Relaxed structures: GaAs/GaAs0.125P0.875 on GaAs(110)

Each layer is strained to the substrate's lattice, and an alloy is one quasirandom cell.

A superlattice of the two layers (As36Ga64P28), relaxed in r2SCAN:
128
Lattice="7.9917 0 0 0 11.302 0 0 0 31.1962" pbc="T T T"
Ga 3.999 0.029 0.972
Ga 7.988 0.032 0.984
As 1.997 4.247 1.001
As 5.995 4.248 0.984
Ga 3.996 5.68 0.966
Ga 7.991 5.684 0.96
As 1.997 9.902 0.987
As 5.995 9.903 1.002
As 0.001 1.434 2.993
As 3.994 1.433 2.983
Ga 1.997 2.854 3.008
Ga 5.994 2.851 2.997
As 0.001 7.079 2.98
As 3.994 7.078 2.983
Ga 1.998 8.5 2.995
Ga 5.993 8.496 3
Ga -0.001 0.021 4.989
Ga 3.996 0.021 4.985
As 1.998 4.261 5.004
As 5.993 4.26 4.995
Ga 0 5.673 4.987
Ga 3.995 5.673 4.988
As 1.998 9.909 4.994
As 5.993 9.908 4.996
As -0.001 1.432 6.988
As 3.996 1.431 6.988
Ga 1.998 2.845 6.995
Ga 5.993 2.846 6.992
As -0.001 7.084 6.988
As 3.996 7.084 6.988
Ga 1.998 8.497 6.992
Ga 5.993 8.497 6.993
Ga -0.001 0.019 8.985
Ga 3.996 0.02 8.989
As 1.998 4.259 8.992
As 5.993 4.258 8.993
Ga 0 5.672 8.99
Ga 3.995 5.672 8.988
As 1.998 9.908 8.993
As 5.993 9.908 8.993
As 0 1.433 10.977
As 3.996 1.431 10.988
Ga 1.997 2.845 10.988
Ga 5.994 2.846 10.993
As -0.001 7.083 10.989
As 3.996 7.083 10.987
Ga 1.998 8.498 10.995
Ga 5.993 8.498 10.993
Ga -0.001 0.029 12.977
Ga 3.996 0.025 12.99
As 1.997 4.253 12.99
As 5.995 4.252 13.001
Ga 0 5.674 12.99
Ga 3.995 5.67 12.984
As 1.996 9.908 13
As 5.995 9.908 12.997
As 0.001 1.425 14.982
As 3.995 1.427 14.998
Ga 1.998 2.863 15.009
Ga 5.993 2.86 15.024
As 0.001 7.073 15
As 3.995 7.075 14.983
Ga 2.001 8.505 15.015
Ga 5.991 8.501 15.008
P 2.007 4.258 16.923
P 5.985 4.259 16.942
P 2.006 9.881 16.94
P 5.987 9.88 16.926
Ga 7.989 11.207 16.909
Ga 3.997 5.618 16.956
Ga 7.991 5.604 16.973
Ga 4.001 11.246 16.956
P 4.005 1.396 18.837
As 7.984 1.404 18.829
Ga 2.046 2.783 18.778
Ga 5.948 2.824 18.832
P 4.004 7.075 18.837
P 7.984 7.076 18.841
Ga 1.998 8.438 18.836
Ga 5.994 8.449 18.824
As 2.005 4.248 20.733
P 5.985 4.245 20.744
Ga 4.041 5.662 20.748
Ga 7.945 5.654 20.743
P 2.004 9.872 20.743
P 5.988 9.872 20.741
Ga 3.996 11.264 20.745
Ga 0 11.228 20.777
P 4.002 1.396 22.648
P 7.985 1.391 22.649
Ga 5.993 2.789 22.641
Ga 2.004 8.433 22.639
Ga 5.988 8.44 22.644
Ga 1.999 2.752 22.671
P 4.003 7.071 22.651
P 7.985 7.069 22.652
P 2.006 4.239 24.528
P 5.987 4.244 24.53
Ga -0.001 5.615 24.544
Ga 3.997 5.623 24.536
P 2.005 9.872 24.533
P 5.987 9.874 24.532
Ga 7.986 11.219 24.507
Ga 4.003 11.258 24.541
P 4.005 1.396 26.439
As 7.986 1.401 26.448
Ga 2.047 2.79 26.403
Ga 5.95 2.828 26.437
P 4.003 7.068 26.438
P 7.985 7.069 26.436
Ga 1.999 8.44 26.439
Ga 5.993 8.448 26.43
P 5.986 4.25 28.342
Ga 7.947 5.652 28.346
P 2.006 9.874 28.341
P 5.986 9.873 28.342
Ga 3.997 11.26 28.349
As 2.006 4.254 28.353
Ga 4.042 5.663 28.36
Ga 0 11.22 28.396
P 4.004 1.404 30.24
Ga 5.993 2.775 30.214
P 7.983 7.083 30.24
Ga 2.002 8.424 30.218
Ga 5.99 8.438 30.232
P 7.983 1.4 30.256
Ga 1.998 2.732 30.265
P 4.005 7.085 30.254
